Relaxed structures: Fm-3m NbN(100) on Fm-3m Pb(100)

5 cells of NbN(100) on 4 of Pb(100), with [031] along [011]; the film is strained by +0.8% and +0.8% in the plane and +0.0% along its normal. The learned potential PET-MAD placed the film on the substrate, for up to three pairs of terminations. DFT then relaxed up to 6 Å on each side of the interface, with the rest of the substrate held and the rest of the film rigid, and the same atoms of each slab alone.

The interface (30 N, 30 Nb and 20 Pb atoms), relaxed in r2SCAN+rVV10:
80
Lattice="7.0181 0 0 0 7.0181 0 0 0 38.4" pbc="T T F"
Pb 3.507 3.505 7.291
Pb 7.016 3.505 7.291
Pb 3.507 7.014 7.291
Pb 7.016 7.014 7.291
Pb 1.749 1.749 9.66
Pb 5.258 1.749 9.66
Pb 1.749 5.258 9.66
Pb 5.258 5.258 9.66
Pb 0 0 12.223
Pb 3.509 0 12.223
Pb 0 3.509 12.223
Pb 3.509 3.509 12.223
Pb 1.818 5.242 14.711
Pb 5.3 5.319 14.711
Pb 1.731 1.712 14.769
Pb 5.222 1.79 14.763
Pb 0.016 3.53 17.07
Pb 3.532 3.539 17.259
Pb 6.986 6.969 17.272
Pb 3.492 6.991 17.573
N 6.214 1.473 20.009
N 2.022 2.767 20.004
N 4.959 4.267 20.113
N 3.475 0.003 20.175
Nb 1.263 0.655 20.233
Nb 4.074 2.247 20.181
Nb 7.015 3.421 20.203
Nb 2.839 4.844 20.23
N 0.716 5.557 20.166
Nb 5.687 6.444 20.189
Nb 6.39 1.299 22.226
Nb 2.199 2.864 22.211
N 4.27 1.978 22.323
N 6.992 3.521 22.332
Nb 4.737 4.13 22.257
Nb 0.617 5.784 22.321
Nb 3.576 6.91 22.313
N 1.546 0.768 22.367
N 2.663 4.955 22.387
N 5.576 6.206 22.355
N 3.388 0.154 24.522
Nb 1.25 0.823 24.538
N 6.138 1.291 24.46
Nb 4.162 2.225 24.504
N 2.161 2.902 24.463
Nb 0.076 3.278 24.549
N 5.046 4.154 24.475
Nb 2.962 5.014 24.55
N 0.686 5.599 24.558
Nb 5.41 6.228 24.56
N 1.376 0.684 26.689
Nb 6.289 1.386 26.689
N 4.184 2.088 26.689
Nb 2.078 2.79 26.689
N 6.991 3.492 26.689
Nb 4.885 4.194 26.689
N 2.78 4.895 26.689
Nb 0.675 5.597 26.689
N 5.587 6.299 26.689
Nb 3.482 7.001 26.689
N 6.294 1.389 28.849
N 2.083 2.792 28.849
N 4.89 4.196 28.849
N 0.679 5.6 28.849
N 3.487 7.003 28.849
Nb 1.382 0.686 29.023
Nb 4.189 2.09 29.023
Nb 6.996 3.493 29.023
Nb 2.785 4.897 29.023
Nb 5.593 6.3 29.023
Nb 6.299 1.387 30.946
Nb 2.088 2.791 30.946
Nb 4.895 4.195 30.946
Nb 0.684 5.598 30.946
Nb 3.491 7.002 30.946
N 1.388 0.687 31.217
N 4.196 2.09 31.217
N 7.003 3.494 31.217
N 2.792 4.897 31.217
N 5.599 6.301 31.217

The strained slab of Fm-3m NbN(100) alone (30 N and 30 Nb atoms), relaxed in r2SCAN+rVV10:
60
Lattice="7.0181 0 0 0 7.0181 0 0 0 25.6" pbc="T T F"
N 0.733 5.413 7.139
N 6.274 1.273 7.189
N 2.062 2.603 7.164
N 4.938 4.083 7.165
N 3.508 6.856 7.267
Nb 0.009 3.357 7.449
Nb 1.332 0.471 7.486
Nb 4.152 2.018 7.489
Nb 2.846 4.69 7.489
Nb 5.674 6.189 7.491
Nb 2.234 2.716 9.43
Nb 4.77 3.972 9.442
Nb 0.616 5.589 9.415
Nb 6.375 1.105 9.457
N 7.015 3.35 9.485
Nb 3.486 6.858 9.479
N 1.488 0.64 9.588
N 4.298 1.837 9.588
N 2.698 4.849 9.588
N 5.496 6.056 9.587
N 2 2.516 11.647
N 0.819 5.373 11.638
N 6.204 1.377 11.672
N 5.029 4.141 11.661
Nb 1.189 0.432 11.784
Nb 4.096 2.114 11.791
Nb 0.058 3.405 11.785
Nb 2.9 4.555 11.779
Nb 5.767 6.251 11.788
N 3.499 6.847 11.755
N 1.376 0.529 13.903
Nb 6.288 1.231 13.903
N 4.183 1.932 13.903
Nb 2.078 2.634 13.903
N 6.99 3.336 13.903
Nb 4.885 4.038 13.903
N 2.779 4.74 13.903
Nb 0.674 5.441 13.903
N 5.587 6.143 13.903
Nb 3.481 6.845 13.903
N 6.293 1.233 16.062
N 2.082 2.637 16.062
N 4.889 4.04 16.062
N 0.679 5.444 16.062
N 3.486 6.848 16.062
Nb 1.381 0.53 16.237
Nb 4.188 1.934 16.237
Nb 6.995 3.338 16.237
Nb 2.785 4.741 16.237
Nb 5.592 6.145 16.237
Nb 6.298 1.232 18.16
Nb 2.087 2.635 18.16
Nb 4.894 4.039 18.16
Nb 0.684 5.443 18.16
Nb 3.491 6.846 18.16
N 1.388 0.531 18.431
N 4.195 1.935 18.431
N 7.002 3.338 18.431
N 2.791 4.742 18.431
N 5.598 6.146 18.431
